Relaxed surfaces of BaSrTi2O6 (I4mm)

Miller indices refer to the conventional cell with roughly a = 5.6 Å, c = 8.2 Å. A slab's termination, or an adsorbate's site, needn't be the most stable one. Unless it was free, the lattice is the bulk crystal's, which may come from another functional.

A (110) slab (3 Ba, 18 O, 3 Sr and 6 Ti atoms), relaxed in r2SCAN with the first 10 atoms held:
30
Lattice="5.6142 0 0 -0.1277 5.6128 0 0 0 25.621" pbc="T T F"
Ti 2.769 0.037 11.834
O 1.466 1.311 11.834
O 4.248 1.335 11.824
Ti 5.513 2.843 11.834
O 1.377 4.142 11.844
O 4.209 4.118 11.834
O 0.012 2.746 13.797
Sr 2.712 2.837 13.797
O 2.742 5.538 13.797
Ba -0.12 5.605 13.797
O 1.47 1.261 7.902
O 4.273 1.311 7.866
O 1.395 4.124 7.854
O 4.259 4.115 7.902
Ti 2.767 0.03 7.981
Ti 5.519 2.845 7.981
Sr 5.601 0.013 9.682
O -0.001 2.735 9.835
Ba 2.76 2.79 9.774
O 2.752 5.552 9.835
Ti 2.794 0.02 15.831
O 4.237 1.346 15.785
O 1.452 1.353 15.811
Ti 5.53 2.819 15.831
O 4.167 4.13 15.811
O 1.351 4.168 15.826
Sr 5.599 0.015 17.467
O -0.024 2.707 17.731
Ba 2.751 2.798 17.747
O 2.78 5.576 17.731

A (100) slab (6 Ba, 36 O, 6 Sr and 12 Ti atoms), relaxed in r2SCAN with the first 24 atoms held:
60
Lattice="5.55 0 0 0 8.0295 0 0 0 32.464" pbc="T T F"
O 1.381 2.104 13.45
O 4.169 2.104 13.45
O 1.394 6.119 13.464
O 4.156 6.119 13.464
O 0 0.131 14.845
Ti 0 1.955 14.845
Ba 2.775 4.025 14.845
O 0 4.146 14.845
Ti 0 5.969 14.845
Sr 2.775 7.985 14.845
O 1.381 2.104 16.239
O 4.169 2.104 16.239
O 1.394 6.119 16.225
O 4.156 6.119 16.225
Ba 0 0.01 17.62
O 2.775 0.131 17.62
Ti 2.775 1.955 17.62
Sr 0 3.97 17.62
O 2.775 4.146 17.62
Ti 2.775 5.969 17.62
O 1.381 2.104 19
O 4.169 2.104 19
O 1.394 6.119 19.014
O 4.156 6.119 19.014
O 1.564 1.951 8.164
O 4.007 6.198 8.175
Ba 2.776 4.067 9.083
O 0.017 4.098 9.227
Sr 2.801 0.053 9.317
O 5.534 0.082 9.318
Ti 0.264 2.022 9.326
Ti 5.306 6.069 9.335
O 3.998 2.096 10.534
O 1.58 6.134 10.513
O 1.276 2.129 10.816
O 4.295 6.022 10.829
O 2.788 0.123 12.045
O 2.751 4.125 12.046
Ba 0.015 0.028 12.08
Ti 2.828 1.983 12.059
Sr 5.533 4.005 12.058
Ti 2.726 5.966 12.05
O 0.024 0.11 20.418
Ti 0.05 1.951 20.414
Ba 2.76 4.042 20.384
O 5.537 4.138 20.419
Ti 5.497 5.998 20.405
Sr 2.792 8.02 20.406
O 4.03 2.007 21.635
O 1.499 6.144 21.648
O 4.327 6.111 21.93
O 1.195 2.119 21.951
Ti 3.019 2.054 23.129
O 2.791 4.097 23.146
Sr 5.524 4.068 23.147
Ti 2.511 6.036 23.138
O 2.758 0.083 23.237
Ba 5.549 0.052 23.381
O 4.318 2.183 24.289
O 1.211 5.966 24.3
